Relaxed crystal structures

Na2PdAs2 (Cmcm), relaxed in r2SCAN:
{"group": "Cmcm", "cell": {"a": 5.998, "b": 13.395, "c": 5.675}, "sites": [["Na", "4c", 0, 0.1991, 0.25], ["Na", "4c", 0, 0.5721, 0.25], ["Pd", "4a", 0, 0, 0], ["As", "8g", 0.2014, 0.8747, 0.25]]}

BaSi2As2 (P42mc), relaxed in r2SCAN:
{"group": "P4_2mc", "cell": {"a": 7.706, "c": 8.513}, "sites": [["Ba", "2b", 0.5, 0.5, 0.388], ["Ba", "2c", 0, 0.5, 0.8603], ["Si", "4d", 0.1626, 0, 0.0165], ["Si", "4d", 0.3367, 0, 0.7829], ["As", "8f", 0.2463, 0.2654, 0.1319]]}

BaGe2As2 (P42mc), relaxed in r2SCAN:
{"group": "P4_2mc", "cell": {"a": 7.857, "c": 8.711}, "sites": [["Ba", "2b", 0.5, 0.5, 0.388], ["Ba", "2c", 0, 0.5, 0.8631], ["Ge", "4d", 0.1654, 0, 0.0189], ["Ge", "4d", 0.3366, 0, 0.7786], ["As", "8f", 0.2532, 0.2685, 0.1313]]}

Li2HfAs2 (P-3m1), relaxed in r2SCAN:
{"group": "P-3m1", "cell": {"a": 3.955, "c": 6.772}, "sites": [["Hf", "1a", 0, 0, 0], ["Li", "2d", "1/3", "2/3", 0.624], ["As", "2d", "1/3", "2/3", 0.2254]]}

PtSi2As2 (Pmmn), relaxed in r2SCAN:
{"group": "Pmmn", "origin": 2, "cell": {"a": 3.701, "b": 9.933, "c": 5.765}, "sites": [["Pt", "2a", 0.25, 0.25, 0.0239], ["Si", "4e", 0.25, 0.081, 0.2941], ["As", "4e", 0.25, 0.0724, 0.7169]]}

PtSi2As2 (P21), relaxed in r2SCAN:
{"group": "P2_1", "cell": {"a": 5.001, "b": 5.055, "c": 7.435, "beta": 101.35}, "sites": [["Pt", "2a", -0.0117, 0, 0.7598], ["Si", "2a", 0.8, 0.1936, 0.0034], ["As", "2a", 0.6054, 0.8749, 0.166], ["As", "2a", 0.2149, 0.8352, 0.4971], ["Si", "2a", 0.3673, 0.1813, 0.3347]]}

PtSi2As2 (Cc), relaxed in r2SCAN:
{"group": "Cc", "cell": {"a": 5.582, "b": 11.17, "c": 6.589, "beta": 113.36}, "sites": [["Pt", "4a", 0, 0.9179, 0.245], ["Si", "4a", 0.2624, 0.4316, 0.8442], ["As", "4a", 0.7886, 0.4228, 0.6789], ["As", "4a", 0.2889, 0.7593, 0.1779], ["Si", "4a", 0.7389, 0.77, 0.3111]]}

Ag2SiAs2 (I-42d), relaxed in r2SCAN:
{"group": "I-42d", "cell": {"a": 6.812, "c": 8.876}, "sites": [["Si", "4a", 0, 0, 0], ["As", "8d", 0.1744, 0.25, 0.125], ["Ag", "8d", 0.5564, 0.25, 0.125]]}

Na2PtAs2 (P4/mbm), relaxed in r2SCAN:
{"group": "P4/mbm", "cell": {"a": 6.416, "c": 4.821}, "sites": [["Pt", "2a", 0, 0, 0], ["As", "4g", 0.1375, 0.6375, 0], ["Na", "4h", 0.325, 0.825, 0.5]]}

Na2NiAs2 (Cmcm), relaxed in r2SCAN:
{"group": "Cmcm", "cell": {"a": 6.022, "b": 13.179, "c": 5.255}, "sites": [["Na", "4c", 0, 0.2043, 0.25], ["Na", "4c", 0, 0.5817, 0.25], ["Ni", "4a", 0, 0, 0], ["As", "8g", 0.2033, 0.8862, 0.25]]}

GeAs2Te2 (P21/m), relaxed in r2SCAN:
{"group": "P2_1/m", "cell": {"a": 4.375, "b": 4.007, "c": 16.269, "beta": 101.84}, "sites": [["As", "2e", 0.1862, 0.75, 0.0162], ["As", "2e", 0.1846, 0.75, 0.1688], ["Te", "2e", 0.5975, 0.25, 0.2084], ["Ge", "2e", 0.7265, 0.25, 0.4179], ["Te", "2e", 0.1623, 0.75, 0.4037]]}

ThAu2As2 (P-3m1), relaxed in HSE06:
{"group": "P-3m1", "cell": {"a": 4.368, "c": 6.812}, "sites": [["Th", "1a", 0, 0, 0], ["Au", "2d", "1/3", "2/3", 0.6748], ["As", "2d", "1/3", "2/3", 0.247]]}

ThAg2As2 (P-3m1), relaxed in r2SCAN:
{"group": "P-3m1", "cell": {"a": 4.368, "c": 6.913}, "sites": [["Th", "1a", 0, 0, 0], ["Ag", "2d", "1/3", "2/3", 0.6286], ["As", "2d", "1/3", "2/3", 0.2317]]}
